Relaxed structures: Ag2SiTe3

Films of Ag2SiTe3 with (010) faces were cut to different thicknesses. Each has the bulk's composition, and bare surfaces. Indices refer to the conventional cell of the ordered crystal (P21/c). The in-plane lattice was held at the bulk's, and all atoms relaxed.

Ag2SiTe3 (P21/c), relaxed in r2SCAN (VASP):
{"group": "P2_1/c", "cell": {"a": 7.259, "b": 7.389, "c": 14.936, "beta": 117.67}, "sites": [["Ag", "4e", 0.01, 0.6554, 0.8469], ["Ag", "4e", 0.256, 0.0359, 0.2602], ["Si", "4e", 0.3391, 0.1553, 0.0014], ["Te", "4e", 0.0242, 0.2322, 0.3476], ["Te", "4e", 0.3322, 0.6907, 0.5198], ["Te", "4e", 0.3874, 0.1975, 0.6603]]}

The (010) surface of Ag2SiTe3 (P21/c), 3.6 Å film, relaxed in PBEsol (our DFT code):
12
Lattice="7.0868 0.0003 0 -0.3511 12.9991 0 0 0 15.9324" pbc="T T F"
Te 1.097 11.377 6.598
Te 0.847 6.436 6.841
Ag 0.233 8.966 7.594
Te 4.385 8.674 7.686
Ag 5.675 11.169 7.67
Si 5.705 6.639 7.852
Si 2.337 0.139 8.08
Te 1.017 2.174 8.246
Ag 3.952 2.467 8.338
Ag 2.307 4.669 8.263
Te 4.215 12.936 9.091
Te 4.816 4.877 9.335

The (010) surface of Ag2SiTe3 (P21/c), 7.3 Å film, relaxed in PBEsol (our DFT code):
24
Lattice="7.0868 0.0003 0 -0.3511 12.9991 0 0 0 19.5622" pbc="T T F"
Te 1.403 6.446 6.664
Te 4.795 8.768 7.303
Te 1.319 10.948 7.474
Ag 5.765 11.364 7.781
Si 6.537 7.116 7.999
Te 1.057 2.13 8.115
Te 4.753 0.587 8.317
Ag 2.385 4.526 8.463
Te 5.298 4.978 8.613
Si 1.926 12.991 8.735
Ag 2.942 7.415 8.765
Ag 6.706 9.246 9.372
Ag 0.03 3.753 10.19
Si 4.809 0.008 10.827
Ag 3.793 5.584 10.797
Te 1.438 8.022 10.949
Ag 4.351 8.473 11.099
Te 1.983 12.413 11.245
Te 5.678 10.869 11.447
Si 0.199 5.884 11.563
Ag 0.97 1.635 11.782
Te 5.417 2.052 12.088
Te 1.941 4.231 12.26
Te 5.333 6.553 12.898

The (010) surface of Ag2SiTe3 (P21/c), 7.3 Å film, relaxed in r2SCAN (VASP):
24
Lattice="7.2586 0.0094 0 -0.3429 13.2262 0 0 0 19.5622" pbc="T T F"
Te 1.401 6.66 6.655
Te 4.937 8.898 7.305
Te 1.408 11.256 7.375
Si 6.594 7.15 7.88
Ag 6.032 11.544 7.88
Te 1.18 2.192 8.079
Ag 2.528 4.633 8.302
Te 4.89 0.534 8.365
Te 5.459 4.996 8.545
Si 2.385 0.026 8.673
Ag 2.972 7.626 8.804
Ag 6.706 9.244 9.449
Ag 0.21 3.991 10.113
Ag 3.943 5.61 10.758
Si 4.531 13.209 10.889
Te 1.457 8.24 11.017
Te 2.026 12.701 11.197
Ag 4.388 8.603 11.26
Te 5.736 11.044 11.483
Ag 0.884 1.691 11.682
Si 0.321 6.086 11.682
Te 5.508 1.98 12.187
Te 1.978 4.337 12.257
Te 5.515 6.575 12.907

The (010) surface of Ag2SiTe3 (P21/c), 10.9 Å film, relaxed in PBEsol (our DFT code):
36
Lattice="7.0868 0.0003 0 -0.3511 12.9991 0 0 0 23.192" pbc="T T F"
Te 0.958 6.717 6.672
Te 1.359 10.725 7.135
Te 1.291 1.834 7.174
Ag 3.103 3.589 8.044
Si 6.049 6.708 8.124
Ag 5.908 10.758 8.066
Te 4.907 0.146 8.345
Si 1.978 12.847 8.294
Te 4.402 8.527 8.389
Ag 0.663 8.581 8.773
Ag 1.805 5.913 9.122
Te 5.275 4.625 9.201
Ag 0.579 3.262 9.397
Te 1.504 12.61 10.815
Si 4.046 12.916 10.84
Ag 4.099 8.406 11.224
Te 1.332 8.632 11.391
Te 2.01 4.46 11.453
Te 5.378 10.96 11.739
Te 5.051 2.132 11.801
Ag 0.731 1.906 11.968
Te 5.223 6.111 12.377
Si 0.679 6.417 12.352
Ag 3.947 9.762 13.795
Te 1.556 11.124 13.991
Ag 5.173 12.412 14.07
Ag 4.382 2.082 14.419
Te 1.034 2.027 14.803
Te 1.188 6.646 14.847
Si 5.697 6.347 14.898
Si 2.681 0.208 15.068
Ag 2.54 4.259 15.126
Ag 6.471 10.089 15.148
Te 4.659 8.334 16.018
Te 5.078 4.226 16.057
Te 4.677 0.217 16.52

The (010) surface of Ag2SiTe3 (P21/c), 10.9 Å film, relaxed in r2SCAN (VASP):
36
Lattice="7.2586 0.0094 0 -0.3429 13.2262 0 0 0 23.192" pbc="T T F"
Te 0.944 6.854 6.636
Te 1.357 1.846 7.115
Te 1.333 10.966 7.107
Ag 3.259 3.563 7.938
Si 6.151 6.816 7.985
Ag 6.025 10.914 8.02
Te 4.932 0.091 8.322
Te 4.536 8.625 8.301
Si 2.006 13.068 8.256
Ag 0.714 8.716 8.75
Te 5.435 4.715 9.031
Ag 2.058 5.988 9.008
Ag 0.657 3.392 9.299
Te 1.596 12.908 10.792
Si 4.141 13.181 10.839
Ag 4.175 8.611 11.251
Te 1.994 4.604 11.439
Te 1.367 8.763 11.397
Te 5.168 2.155 11.795
Te 5.452 11.222 11.753
Ag 0.717 1.993 11.941
Te 5.397 6.3 12.4
Si 0.684 6.563 12.353
Ag 4.115 10.01 13.893
Te 1.634 11.323 14.161
Ag 5.516 12.606 14.184
Ag 4.515 2.108 14.441
Te 1.078 2.007 14.891
Si 5.807 6.46 14.936
Te 1.132 6.699 14.869
Si 2.693 0.198 15.207
Ag 2.567 4.296 15.172
Ag 6.716 10.18 15.254
Te 5.134 4.358 16.085
Te 4.815 8.464 16.077
Te 4.744 0.246 16.556
